Relaxed surfaces of LiCoPO4 (Pnma)

Miller indices refer to the conventional cell with roughly a = 10.2 Å, b = 5.9 Å, c = 4.7 Å. A slab's termination, or an adsorbate's site, needn't be the most stable one. Unless it was free, the lattice is the bulk crystal's, which may come from another functional.

A (010) slab with O added as an adsorbate (Co16Li16O65P16, net moment 2 μB), relaxed in r2SCAN+U with the first 34 atoms held:
113
Lattice="9.4078 0 0 0 10.1782 0 0 0 25.9109" pbc="T T F"
Li 2.243 4.721 5.857
Li 0.085 9.833 5.866
O 5.633 3.199 6.09
O 0.958 3.277 6.097
O 6.129 8.299 6.102
O 1.348 8.37 6.098
O 1.503 0.451 7.089
O 6.28 0.477 7.129
O 0.836 5.542 7.085
O 5.421 5.552 7.113
O 3.455 3.992 7.156
P 0.295 4.081 7.229
P 5.016 4.076 7.155
O 8.281 9.115 7.18
P 2.03 9.162 7.229
P 6.722 9.19 7.179
O 8.195 4.014 7.312
Co 4.782 7.408 7.341
O 3.533 9.07 7.305
Co 2.318 2.277 7.45
Co 6.988 2.32 7.41
Co 0.014 7.368 7.445
O 1.004 3.499 8.523
O 5.643 3.508 8.503
O 1.327 8.586 8.527
O 6.095 8.608 8.52
Li 6.984 5.103 8.637
Li 4.738 10.172 8.642
Li 2.346 5.081 8.759
Li 0.006 10.156 8.77
O 3.396 1.692 9.018
O 8.1 1.692 9.018
O 3.66 6.781 9.018
O 8.364 6.781 9.018
O 1.236 1.014 10.214
P 2.757 0.97 10.25
O 5.938 1.012 10.214
P 7.457 0.963 10.237
Co 0.073 2.878 10.244
Co 4.793 2.887 10.232
O 3.704 4.634 10.246
O 1.113 6.108 10.215
P 4.299 6.06 10.234
O 5.82 6.094 10.224
P 9 6.06 10.249
Co 6.96 7.977 10.237
O 8.053 9.718 10.241
O 8.416 4.637 10.262
Co 2.273 7.974 10.253
O 3.344 9.727 10.26
O 3.397 1.71 11.464
O 8.103 1.68 11.461
O 3.655 6.786 11.46
O 8.355 6.801 11.458
Li 4.704 0.014 11.72
Li 2.366 5.111 11.738
Li 7.031 5.097 11.686
Li 9.385 0.016 11.752
O 1.039 3.394 11.978
O 5.774 3.402 11.972
O 1.3 8.543 11.99
O 5.991 8.502 11.971
O 1.38 0.52 13.235
O 6.067 0.487 13.177
Co 7.165 2.229 13.207
Co 2.467 2.257 13.218
P 0.405 4.142 13.188
O 3.586 4.075 13.174
P 5.102 4.118 13.181
O 8.289 4.079 13.224
O 5.694 5.537 13.201
O 0.972 5.57 13.159
Co 4.599 7.312 13.195
Co 9.316 7.329 13.199
O 3.457 9.203 13.243
P 6.633 9.236 13.189
O 8.153 9.175 13.218
P 1.939 9.261 13.222
O 1.07 3.446 14.418
O 5.724 3.357 14.411
O 1.257 8.546 14.433
O 5.966 8.518 14.408
Li 7.095 5.126 14.632
Li 2.3 5.105 14.845
Li 4.685 10.096 14.824
Li 9.343 10.086 14.792
O 8.105 1.578 14.914
O 3.655 6.722 14.866
O 8.359 6.685 14.884
O 3.41 1.798 15.006
Co 9.39 2.805 16.017
Co 4.718 2.864 16.031
Co 2.335 7.893 16.048
Co 7.027 7.877 15.999
O 5.87 0.971 16.112
O 5.849 6.141 16.145
P 7.41 0.943 16.192
O 3.798 4.648 16.172
P 4.301 6.11 16.184
P 9.016 6.089 16.203
O 1.121 6.207 16.156
O 7.917 9.67 16.24
O 3.147 9.785 16.2
P 2.762 1.078 16.299
O 8.531 4.602 16.253
O 1.266 1.291 16.364
O 7.88 1.826 17.345
O 8.279 6.818 17.323
O 3.728 6.989 17.278
O 3.594 1.824 17.375
O 5.826 3.404 17.357
Li 6.951 5.053 17.377
Li 5.452 1.572 17.984

A (010) slab with O added as an adsorbate (Co16Li16O65P16), relaxed in r2SCAN+U with the first 34 atoms held:
113
Lattice="9.4078 0 0 0 10.1782 0 0 0 25.9109" pbc="T T F"
Li 2.243 4.721 5.857
Li 0.085 9.833 5.866
O 5.633 3.199 6.09
O 0.958 3.277 6.097
O 6.129 8.299 6.102
O 1.348 8.37 6.098
O 1.503 0.451 7.089
O 6.28 0.477 7.129
O 0.836 5.542 7.085
O 5.421 5.552 7.113
O 3.455 3.992 7.156
P 0.295 4.081 7.229
P 5.016 4.076 7.155
O 8.281 9.115 7.18
P 2.03 9.162 7.229
P 6.722 9.19 7.179
O 8.195 4.014 7.312
Co 4.782 7.408 7.341
O 3.533 9.07 7.305
Co 2.318 2.277 7.45
Co 6.988 2.32 7.41
Co 0.014 7.368 7.445
O 1.004 3.499 8.523
O 5.643 3.508 8.503
O 1.327 8.586 8.527
O 6.095 8.608 8.52
Li 6.984 5.103 8.637
Li 4.738 10.172 8.642
Li 2.346 5.081 8.759
Li 0.006 10.156 8.77
O 3.396 1.692 9.018
O 8.1 1.692 9.018
O 3.66 6.781 9.018
O 8.364 6.781 9.018
O 1.236 1.015 10.213
P 2.756 0.969 10.25
O 5.938 1.011 10.216
P 7.456 0.969 10.239
Co 0.079 2.878 10.248
Co 4.791 2.884 10.228
O 3.704 4.632 10.243
O 1.116 6.107 10.213
P 4.301 6.057 10.23
O 5.821 6.091 10.218
P 9.002 6.058 10.248
Co 6.964 7.977 10.236
O 8.419 4.635 10.26
Co 2.272 7.973 10.253
O 3.342 9.725 10.258
O 8.055 9.725 10.252
O 3.399 1.707 11.464
O 8.103 1.696 11.462
O 3.653 6.782 11.456
O 8.358 6.796 11.458
Li 4.702 0.004 11.717
Li 2.367 5.104 11.736
Li 7.033 5.091 11.676
Li 9.383 0.019 11.764
O 1.049 3.385 11.983
O 5.768 3.38 11.968
O 1.297 8.537 11.995
O 5.992 8.487 11.967
O 1.4 0.522 13.23
O 6.059 0.466 13.181
Co 7.16 2.192 13.21
Co 2.491 2.254 13.234
P 0.412 4.13 13.193
O 3.591 4.074 13.163
P 5.107 4.117 13.169
O 8.298 4.063 13.231
O 5.697 5.538 13.166
O 0.976 5.562 13.164
Co 4.599 7.302 13.182
Co 9.318 7.326 13.202
O 3.463 9.19 13.232
P 6.635 9.217 13.187
O 8.151 9.16 13.212
P 1.946 9.257 13.219
O 1.084 3.441 14.425
O 5.738 3.384 14.405
O 5.961 8.501 14.405
O 1.266 8.552 14.438
Li 7.111 5.091 14.61
Li 2.274 5.105 14.819
Li 4.717 10.115 14.814
O 8.106 1.565 14.912
O 3.652 6.71 14.854
O 8.359 6.671 14.881
Li 0.038 10.144 14.877
O 3.479 1.795 15.018
Co 0 2.782 16.034
Co 2.349 7.885 16.039
Co 7.025 7.858 15.989
Co 4.764 2.908 16.102
O 3.768 4.615 16.11
O 5.841 6.098 16.127
P 7.434 0.949 16.211
O 5.886 1.017 16.155
P 4.297 6.078 16.159
P 9.015 6.078 16.204
O 1.119 6.214 16.159
O 7.884 9.658 16.244
O 3.201 9.761 16.184
P 2.792 1.052 16.276
O 1.283 1.217 16.252
O 8.541 4.59 16.254
O 7.991 1.797 17.343
O 5.744 3.398 17.343
O 8.264 6.804 17.319
O 3.72 6.932 17.269
O 3.531 1.802 17.404
Li 6.935 5.011 17.368
Li 5.375 1.541 18.02

A (010) slab with O added as an adsorbate (Co16Li16O65P16), relaxed in r2SCAN+U with the first 34 atoms held:
113
Lattice="9.4078 0 0 0 10.1782 0 0 0 25.9109" pbc="T T F"
Li 2.243 4.721 5.857
Li 0.085 9.833 5.866
O 5.633 3.199 6.09
O 0.958 3.277 6.097
O 6.129 8.299 6.102
O 1.348 8.37 6.098
O 1.503 0.451 7.089
O 6.28 0.477 7.129
O 0.836 5.542 7.085
O 5.421 5.552 7.113
O 3.455 3.992 7.156
P 0.295 4.081 7.229
P 5.016 4.076 7.155
O 8.281 9.115 7.18
P 2.03 9.162 7.229
P 6.722 9.19 7.179
O 8.195 4.014 7.312
Co 4.782 7.408 7.341
O 3.533 9.07 7.305
Co 2.318 2.277 7.45
Co 6.988 2.32 7.41
Co 0.014 7.368 7.445
O 1.004 3.499 8.523
O 5.643 3.508 8.503
O 1.327 8.586 8.527
O 6.095 8.608 8.52
Li 6.984 5.103 8.637
Li 4.738 10.172 8.642
Li 2.346 5.081 8.759
Li 0.006 10.156 8.77
O 3.396 1.692 9.018
O 8.1 1.692 9.018
O 3.66 6.781 9.018
O 8.364 6.781 9.018
O 1.232 1.013 10.209
O 5.935 1.005 10.213
P 7.457 0.967 10.239
Co 4.807 2.848 10.233
Co 0.076 2.881 10.245
O 3.717 4.625 10.243
O 1.116 6.106 10.211
P 4.303 6.053 10.229
O 5.824 6.097 10.216
P 9.002 6.058 10.248
Co 6.963 7.975 10.235
O 8.055 9.724 10.25
P 2.754 0.975 10.252
O 8.417 4.636 10.26
Co 2.276 7.971 10.254
O 3.341 9.732 10.269
O 3.38 1.726 11.466
O 8.097 1.695 11.462
O 3.654 6.78 11.455
O 8.36 6.799 11.458
Li 9.401 0.024 11.742
Li 2.374 5.089 11.733
Li 7.024 5.095 11.672
Li 4.69 10.168 11.725
O 1.043 3.386 11.977
O 5.77 3.39 11.967
O 1.297 8.544 11.993
O 5.991 8.491 11.965
O 1.389 0.521 13.24
O 6.057 0.47 13.181
Co 7.158 2.197 13.215
Co 2.485 2.254 13.246
P 0.409 4.129 13.189
O 3.587 4.076 13.166
P 5.103 4.121 13.171
O 8.296 4.063 13.231
O 5.693 5.542 13.172
O 0.975 5.56 13.161
Co 4.591 7.301 13.185
Co 9.317 7.317 13.202
O 3.457 9.196 13.241
P 6.627 9.219 13.188
O 8.146 9.164 13.221
P 1.939 9.258 13.224
O 1.082 3.434 14.417
O 5.734 3.382 14.402
O 1.256 8.543 14.435
O 5.952 8.5 14.403
Li 7.102 5.086 14.618
Li 2.281 5.102 14.819
Li 4.703 10.106 14.834
Li 9.331 10.073 14.778
O 8.108 1.574 14.923
O 3.646 6.713 14.858
O 8.355 6.663 14.882
O 3.47 1.816 15.045
Co 0.002 2.784 16.025
Co 7.013 7.847 15.987
Co 2.342 7.894 16.043
O 5.883 1.001 16.135
Co 4.766 2.903 16.098
O 3.765 4.617 16.12
O 5.833 6.102 16.129
P 7.431 0.934 16.21
P 4.288 6.08 16.165
P 9.013 6.074 16.206
O 1.115 6.216 16.162
O 7.886 9.643 16.211
O 3.182 9.776 16.197
P 2.798 1.072 16.318
O 1.3 1.277 16.341
O 8.543 4.584 16.261
O 5.769 3.408 17.306
O 8.255 6.795 17.319
O 3.713 6.938 17.273
O 3.588 1.801 17.429
O 7.954 1.76 17.368
Li 6.939 5.039 17.378
Li 5.468 1.565 18.014

A (010) slab with O2H added as an adsorbate (Co16HLi16O66P16, net moment 1 μB), relaxed in r2SCAN+U with the first 34 atoms held:
115
Lattice="9.4078 0 0 0 10.1782 0 0 0 25.9109" pbc="T T F"
Li 2.243 4.721 5.857
Li 0.085 9.833 5.866
O 5.633 3.199 6.09
O 0.958 3.277 6.097
O 6.129 8.299 6.102
O 1.348 8.37 6.098
O 1.503 0.451 7.089
O 6.28 0.477 7.129
O 0.836 5.542 7.085
O 5.421 5.552 7.113
O 3.455 3.992 7.156
P 0.295 4.081 7.229
P 5.016 4.076 7.155
O 8.281 9.115 7.18
P 2.03 9.162 7.229
P 6.722 9.19 7.179
O 8.195 4.014 7.312
Co 4.782 7.408 7.341
O 3.533 9.07 7.305
Co 2.318 2.277 7.45
Co 6.988 2.32 7.41
Co 0.014 7.368 7.445
O 1.004 3.499 8.523
O 5.643 3.508 8.503
O 1.327 8.586 8.527
O 6.095 8.608 8.52
Li 6.984 5.103 8.637
Li 4.738 10.172 8.642
Li 2.346 5.081 8.759
Li 0.006 10.156 8.77
O 3.396 1.692 9.018
O 8.1 1.692 9.018
O 3.66 6.781 9.018
O 8.364 6.781 9.018
O 1.235 1.016 10.209
P 2.756 0.968 10.247
O 5.937 1.016 10.219
P 7.456 0.971 10.24
Co 0.078 2.88 10.247
Co 4.792 2.884 10.235
O 3.709 4.633 10.245
O 1.114 6.106 10.211
P 4.302 6.059 10.232
O 5.823 6.095 10.22
P 9.001 6.059 10.249
Co 6.963 7.979 10.238
O 8.416 4.636 10.264
Co 2.272 7.97 10.25
O 3.34 9.724 10.257
O 8.053 9.726 10.253
O 3.401 1.705 11.46
O 8.102 1.698 11.463
O 3.658 6.783 11.459
O 8.355 6.799 11.458
Li 4.691 0.009 11.724
Li 2.374 5.107 11.738
Li 7.038 5.097 11.69
Li 9.386 0.019 11.754
O 1.048 3.398 11.976
O 5.765 3.385 11.992
O 1.294 8.52 11.987
O 5.991 8.503 11.973
O 1.376 0.508 13.203
O 6.053 0.478 13.201
Co 2.477 2.241 13.221
Co 7.156 2.203 13.207
P 0.418 4.145 13.187
O 3.59 4.092 13.185
P 5.104 4.128 13.189
O 8.305 4.072 13.239
O 5.708 5.543 13.194
O 0.979 5.576 13.156
Co 4.601 7.31 13.187
Co 9.314 7.328 13.204
O 3.454 9.192 13.228
P 6.63 9.229 13.196
O 8.147 9.172 13.224
P 1.936 9.251 13.209
O 5.727 3.392 14.435
O 1.098 3.461 14.417
O 1.262 8.549 14.432
O 5.957 8.514 14.414
Li 7.117 5.099 14.642
Li 2.316 5.108 14.823
Li 4.672 10.143 14.783
O 8.074 1.59 14.933
O 3.671 6.717 14.869
O 8.37 6.671 14.896
Li 0.039 10.155 14.859
O 3.474 1.72 14.957
Co 0.032 2.803 16.001
Co 2.351 7.899 16.039
Co 7.036 7.868 15.982
Co 4.778 2.94 16.115
P 2.762 1.045 16.217
P 7.449 0.963 16.239
O 1.25 1.185 16.158
O 3.813 4.645 16.162
P 4.314 6.112 16.187
O 5.862 6.126 16.156
P 9.033 6.081 16.217
O 1.135 6.217 16.167
O 3.202 9.753 16.22
O 5.907 1.091 16.289
O 8.553 4.596 16.288
O 7.876 9.673 16.261
O 8.104 1.799 17.35
O 8.286 6.816 17.333
O 3.742 6.978 17.286
O 3.439 1.834 17.355
Li 6.97 5.194 17.498
O 5.697 3.584 17.68
Li 4.984 1.118 18.089
H 7.034 2.333 18.228
O 6.149 2.646 18.649

A (010) slab with O2H added as an adsorbate (Co16HLi16O66P16, net moment 3 μB), relaxed in r2SCAN+U with the first 34 atoms held:
115
Lattice="9.4078 0 0 0 10.1782 0 0 0 25.9109" pbc="T T F"
Li 2.243 4.721 5.857
Li 0.085 9.833 5.866
O 5.633 3.199 6.09
O 0.958 3.277 6.097
O 6.129 8.299 6.102
O 1.348 8.37 6.098
O 1.503 0.451 7.089
O 6.28 0.477 7.129
O 0.836 5.542 7.085
O 5.421 5.552 7.113
O 3.455 3.992 7.156
P 0.295 4.081 7.229
P 5.016 4.076 7.155
O 8.281 9.115 7.18
P 2.03 9.162 7.229
P 6.722 9.19 7.179
O 8.195 4.014 7.312
Co 4.782 7.408 7.341
O 3.533 9.07 7.305
Co 2.318 2.277 7.45
Co 6.988 2.32 7.41
Co 0.014 7.368 7.445
O 1.004 3.499 8.523
O 5.643 3.508 8.503
O 1.327 8.586 8.527
O 6.095 8.608 8.52
Li 6.984 5.103 8.637
Li 4.738 10.172 8.642
Li 2.346 5.081 8.759
Li 0.006 10.156 8.77
O 3.396 1.692 9.018
O 8.1 1.692 9.018
O 3.66 6.781 9.018
O 8.364 6.781 9.018
O 1.237 1.013 10.213
P 2.758 0.968 10.247
O 5.939 1.016 10.222
P 7.458 0.97 10.241
Co 0.076 2.882 10.243
Co 4.8 2.89 10.246
O 3.711 4.633 10.248
O 1.113 6.107 10.212
P 4.303 6.061 10.233
O 5.823 6.095 10.222
P 8.999 6.059 10.25
Co 6.964 7.978 10.236
O 8.413 4.637 10.264
Co 2.27 7.97 10.252
O 3.342 9.724 10.258
O 8.055 9.726 10.252
O 3.405 1.706 11.458
O 8.103 1.696 11.463
O 3.656 6.787 11.458
O 8.356 6.802 11.458
Li 4.704 0.012 11.708
Li 9.397 0.03 11.746
Li 2.375 5.106 11.736
Li 7.035 5.098 11.706
O 1.048 3.403 11.966
O 5.766 3.37 12.023
O 1.295 8.522 11.997
O 5.992 8.502 11.965
O 1.372 0.514 13.206
O 6.047 0.476 13.197
Co 7.15 2.207 13.201
Co 2.473 2.254 13.204
P 0.411 4.144 13.178
O 3.592 4.085 13.189
P 5.107 4.122 13.222
O 8.3 4.071 13.227
O 5.702 5.541 13.191
O 0.976 5.575 13.152
Co 4.594 7.297 13.191
Co 9.312 7.327 13.203
O 3.452 9.197 13.241
P 6.622 9.226 13.192
O 8.14 9.171 13.237
P 1.933 9.257 13.217
O 1.089 3.453 14.404
O 5.935 8.508 14.402
O 1.264 8.561 14.447
O 5.747 3.415 14.476
Li 7.1 5.065 14.674
Li 4.661 10.151 14.744
Li 2.318 5.078 14.789
Li 9.402 10.142 14.832
O 8.073 1.592 14.915
O 3.473 1.748 14.945
O 3.655 6.682 14.862
O 8.358 6.681 14.883
Co 0.019 2.817 15.997
Co 6.998 7.848 15.966
Co 2.377 7.885 16.028
Co 4.749 2.866 16.101
O 3.8 4.556 16.082
O 5.845 6.093 16.124
P 7.411 0.995 16.214
P 2.771 1.073 16.21
O 1.263 1.214 16.191
O 5.857 1.156 16.225
P 4.299 6.031 16.164
P 9.026 6.098 16.205
O 1.127 6.237 16.16
O 3.216 9.783 16.243
O 8.558 4.611 16.273
O 7.775 9.69 16.256
O 8.071 1.809 17.331
O 3.487 1.899 17.32
O 8.265 6.832 17.314
O 3.711 6.872 17.276
O 5.766 3.65 17.45
Li 6.967 5.182 17.458
Li 4.998 1.168 18.073
H 6.971 2.408 18.207
O 6.066 2.742 18.52

A (010) slab with O2H added as an adsorbate (Co16HLi16O66P16, net moment 1 μB), relaxed in r2SCAN+U with the first 34 atoms held:
115
Lattice="9.4078 0 0 0 10.1782 0 0 0 25.9109" pbc="T T F"
Li 2.243 4.721 5.857
Li 0.085 9.833 5.866
O 5.633 3.199 6.09
O 0.958 3.277 6.097
O 6.129 8.299 6.102
O 1.348 8.37 6.098
O 1.503 0.451 7.089
O 6.28 0.477 7.129
O 0.836 5.542 7.085
O 5.421 5.552 7.113
O 3.455 3.992 7.156
P 0.295 4.081 7.229
P 5.016 4.076 7.155
O 8.281 9.115 7.18
P 2.03 9.162 7.229
P 6.722 9.19 7.179
O 8.195 4.014 7.312
Co 4.782 7.408 7.341
O 3.533 9.07 7.305
Co 2.318 2.277 7.45
Co 6.988 2.32 7.41
Co 0.014 7.368 7.445
O 1.004 3.499 8.523
O 5.643 3.508 8.503
O 1.327 8.586 8.527
O 6.095 8.608 8.52
Li 6.984 5.103 8.637
Li 4.738 10.172 8.642
Li 2.346 5.081 8.759
Li 0.006 10.156 8.77
O 3.396 1.692 9.018
O 8.1 1.692 9.018
O 3.66 6.781 9.018
O 8.364 6.781 9.018
O 1.235 1.016 10.212
P 2.756 0.969 10.249
O 5.938 1.015 10.221
P 7.457 0.971 10.241
Co 0.078 2.881 10.25
Co 4.792 2.884 10.232
O 3.707 4.632 10.246
O 1.113 6.104 10.213
P 4.301 6.059 10.232
O 5.822 6.094 10.221
P 8.999 6.058 10.249
Co 6.962 7.98 10.24
O 8.415 4.635 10.261
Co 2.271 7.971 10.251
O 3.34 9.725 10.257
O 8.054 9.726 10.251
O 3.4 1.708 11.46
O 8.103 1.698 11.462
O 3.655 6.783 11.458
O 8.354 6.797 11.458
Li 4.697 0.013 11.724
Li 2.363 5.11 11.737
Li 7.042 5.096 11.689
Li 9.387 0.02 11.755
O 1.044 3.399 11.987
O 5.768 3.387 11.987
O 1.291 8.517 11.987
O 5.989 8.504 11.972
O 1.374 0.505 13.2
O 6.055 0.477 13.201
Co 2.464 2.24 13.217
Co 7.168 2.197 13.213
P 0.414 4.144 13.201
O 3.589 4.092 13.186
P 5.102 4.134 13.177
O 8.3 4.077 13.242
O 5.705 5.547 13.184
O 0.977 5.576 13.169
Co 4.601 7.316 13.182
Co 9.309 7.329 13.206
P 1.934 9.248 13.208
O 3.452 9.185 13.226
P 6.63 9.227 13.198
O 8.147 9.169 13.221
O 5.723 3.404 14.431
O 1.092 3.461 14.431
O 1.261 8.547 14.433
O 5.956 8.507 14.413
Li 7.123 5.108 14.651
Li 2.276 5.124 14.836
Li 4.705 10.142 14.804
O 8.093 1.598 14.916
O 3.47 1.703 14.94
O 3.665 6.696 14.864
O 8.368 6.689 14.902
Li 0.015 10.152 14.86
Co 0.023 2.792 16.038
Co 2.344 7.904 16.039
Co 7.036 7.886 16.002
Co 4.751 2.918 16.05
O 5.861 6.111 16.143
P 2.783 1.03 16.221
P 7.46 0.994 16.243
O 5.908 1.117 16.239
O 1.274 1.186 16.192
O 3.799 4.641 16.224
P 4.319 6.12 16.18
P 9.021 6.093 16.225
O 1.127 6.228 16.18
O 3.214 9.738 16.212
O 7.864 9.689 16.243
O 8.547 4.607 16.277
O 3.504 1.83 17.333
O 8.086 1.819 17.346
O 8.275 6.825 17.34
O 3.744 6.971 17.288
Li 6.959 5.081 17.492
O 5.741 3.402 17.642
Li 5.259 1.493 18.077
H 4.241 4.475 18.162
O 5.032 4.155 18.643

A (010) slab with O2H added as an adsorbate (Co16HLi16O66P16, net moment 3 μB), relaxed in r2SCAN+U with the first 34 atoms held:
115
Lattice="9.4078 0 0 0 10.1782 0 0 0 25.9109" pbc="T T F"
Li 2.243 4.721 5.857
Li 0.085 9.833 5.866
O 5.633 3.199 6.09
O 0.958 3.277 6.097
O 6.129 8.299 6.102
O 1.348 8.37 6.098
O 1.503 0.451 7.089
O 6.28 0.477 7.129
O 0.836 5.542 7.085
O 5.421 5.552 7.113
O 3.455 3.992 7.156
P 0.295 4.081 7.229
P 5.016 4.076 7.155
O 8.281 9.115 7.18
P 2.03 9.162 7.229
P 6.722 9.19 7.179
O 8.195 4.014 7.312
Co 4.782 7.408 7.341
O 3.533 9.07 7.305
Co 2.318 2.277 7.45
Co 6.988 2.32 7.41
Co 0.014 7.368 7.445
O 1.004 3.499 8.523
O 5.643 3.508 8.503
O 1.327 8.586 8.527
O 6.095 8.608 8.52
Li 6.984 5.103 8.637
Li 4.738 10.172 8.642
Li 2.346 5.081 8.759
Li 0.006 10.156 8.77
O 3.396 1.692 9.018
O 8.1 1.692 9.018
O 3.66 6.781 9.018
O 8.364 6.781 9.018
O 1.237 1.011 10.214
P 2.759 0.968 10.248
O 5.939 1.017 10.22
P 7.458 0.971 10.241
Co 0.076 2.881 10.243
Co 4.798 2.888 10.243
O 3.709 4.633 10.249
O 1.113 6.106 10.211
P 4.301 6.06 10.232
O 5.822 6.093 10.22
P 9 6.057 10.249
Co 6.966 7.977 10.232
O 8.414 4.636 10.26
Co 2.27 7.971 10.255
O 3.343 9.724 10.257
O 8.056 9.726 10.25
O 3.401 1.705 11.462
O 8.107 1.697 11.462
O 3.652 6.785 11.457
O 8.357 6.797 11.458
Li 0.002 0.028 11.732
Li 4.705 0.018 11.71
Li 2.375 5.102 11.74
Li 7.034 5.098 11.697
O 1.047 3.397 11.969
O 5.766 3.369 12.012
O 1.294 8.529 11.999
O 5.988 8.503 11.95
O 1.369 0.513 13.226
O 6.067 0.478 13.18
Co 2.475 2.246 13.22
Co 7.168 2.208 13.211
P 0.413 4.138 13.182
O 3.591 4.079 13.194
P 5.106 4.122 13.206
O 8.3 4.072 13.229
O 5.697 5.543 13.176
O 0.981 5.568 13.158
Co 4.587 7.3 13.189
Co 9.314 7.316 13.203
P 6.62 9.221 13.178
O 8.139 9.156 13.224
P 1.932 9.256 13.226
O 3.449 9.195 13.25
O 1.088 3.446 14.409
O 1.255 8.55 14.447
O 5.927 8.502 14.383
O 5.748 3.422 14.462
Li 7.091 5.074 14.664
Li 2.295 5.083 14.816
Li 4.684 10.146 14.805
Li 9.306 10.065 14.753
O 8.133 1.615 14.934
O 3.636 6.666 14.858
O 8.36 6.659 14.885
O 3.474 1.758 14.969
Co 0.032 2.809 16.018
Co 4.75 2.808 16.035
Co 6.992 7.846 15.958
Co 2.365 7.906 16.044
O 5.868 1.12 16.08
O 5.833 6.12 16.11
P 7.409 0.958 16.179
O 3.804 4.559 16.163
P 4.291 6.045 16.159
P 9.024 6.088 16.212
O 1.125 6.238 16.174
O 7.81 9.66 16.153
P 2.81 1.102 16.289
O 1.311 1.307 16.35
O 8.568 4.596 16.293
O 3.186 9.799 16.256
O 3.623 1.941 17.32
O 5.918 3.571 17.291
O 8.255 6.821 17.315
O 3.702 6.876 17.28
O 7.942 1.707 17.391
Li 6.949 5.206 17.451
Li 6.241 2.007 18.219
H 4.353 4.226 18.21
O 5.236 3.96 18.532

A (010) slab with O2H added as an adsorbate (Co16HLi16O66P16, net moment 1 μB), relaxed in r2SCAN+U with the first 34 atoms held:
115
Lattice="9.4078 0 0 0 10.1782 0 0 0 25.9109" pbc="T T F"
Li 2.243 4.721 5.857
Li 0.085 9.833 5.866
O 5.633 3.199 6.09
O 0.958 3.277 6.097
O 6.129 8.299 6.102
O 1.348 8.37 6.098
O 1.503 0.451 7.089
O 6.28 0.477 7.129
O 0.836 5.542 7.085
O 5.421 5.552 7.113
O 3.455 3.992 7.156
P 0.295 4.081 7.229
P 5.016 4.076 7.155
O 8.281 9.115 7.18
P 2.03 9.162 7.229
P 6.722 9.19 7.179
O 8.195 4.014 7.312
Co 4.782 7.408 7.341
O 3.533 9.07 7.305
Co 2.318 2.277 7.45
Co 6.988 2.32 7.41
Co 0.014 7.368 7.445
O 1.004 3.499 8.523
O 5.643 3.508 8.503
O 1.327 8.586 8.527
O 6.095 8.608 8.52
Li 6.984 5.103 8.637
Li 4.738 10.172 8.642
Li 2.346 5.081 8.759
Li 0.006 10.156 8.77
O 3.396 1.692 9.018
O 8.1 1.692 9.018
O 3.66 6.781 9.018
O 8.364 6.781 9.018
O 1.234 1.019 10.209
P 2.755 0.971 10.247
O 5.936 1.016 10.218
P 7.456 0.975 10.242
Co 4.794 2.892 10.242
O 1.115 6.101 10.209
P 4.302 6.059 10.233
O 5.823 6.091 10.217
P 9.002 6.055 10.247
Co 2.274 7.965 10.245
Co 6.967 7.976 10.233
Co 0.081 2.883 10.253
O 3.704 4.635 10.252
O 8.415 4.633 10.261
O 3.337 9.725 10.258
O 8.052 9.73 10.257
O 3.401 1.709 11.456
O 8.097 1.706 11.464
O 3.662 6.785 11.461
O 8.358 6.795 11.457
Li 4.716 0.015 11.686
Li 9.384 0.027 11.748
Li 7.032 5.093 11.692
Li 2.382 5.108 11.753
O 1.056 3.407 11.991
O 5.753 3.392 12.001
O 1.299 8.495 11.984
O 5.996 8.488 11.965
O 1.365 0.496 13.162
O 6.045 0.469 13.168
Co 2.453 2.244 13.198
Co 7.148 2.204 13.218
O 3.605 4.1 13.249
P 5.124 4.133 13.221
O 8.311 4.085 13.243
P 0.424 4.151 13.208
O 0.995 5.58 13.174
O 5.719 5.557 13.195
Co 4.611 7.302 13.189
Co 9.32 7.324 13.192
P 1.934 9.246 13.195
O 3.453 9.181 13.231
P 6.632 9.223 13.184
O 8.149 9.168 13.221
O 5.782 3.425 14.45
O 1.084 3.462 14.443
O 5.964 8.513 14.408
O 1.269 8.556 14.431
Li 7.141 5.073 14.649
Li 4.665 0.032 14.658
Li 9.391 10.147 14.842
O 8.044 1.535 14.912
O 3.403 1.643 14.895
Li 2.35 5.085 14.856
O 3.708 6.686 14.906
O 8.398 6.691 14.9
Co 9.373 2.768 16.006
Co 2.358 7.911 16.018
Co 7.077 7.897 15.968
O 1.191 1.12 16.114
Co 4.771 2.842 16.128
P 2.7 1.041 16.174
O 5.873 1.013 16.247
P 9.071 6.099 16.211
O 1.176 6.219 16.16
P 4.354 6.178 16.249
O 5.9 6.16 16.229
P 7.425 0.967 16.264
O 8.57 4.624 16.291
O 7.882 9.675 16.326
O 3.216 9.752 16.284
O 3.84 4.712 16.395
O 3.385 1.8 17.327
O 8.028 1.877 17.314
O 8.353 6.842 17.339
O 3.801 7.109 17.31
Li 4.616 0.277 17.534
Li 7.128 5.27 17.547
H 4.083 4.413 17.928
O 5.721 3.558 17.966
O 4.775 4.179 18.66
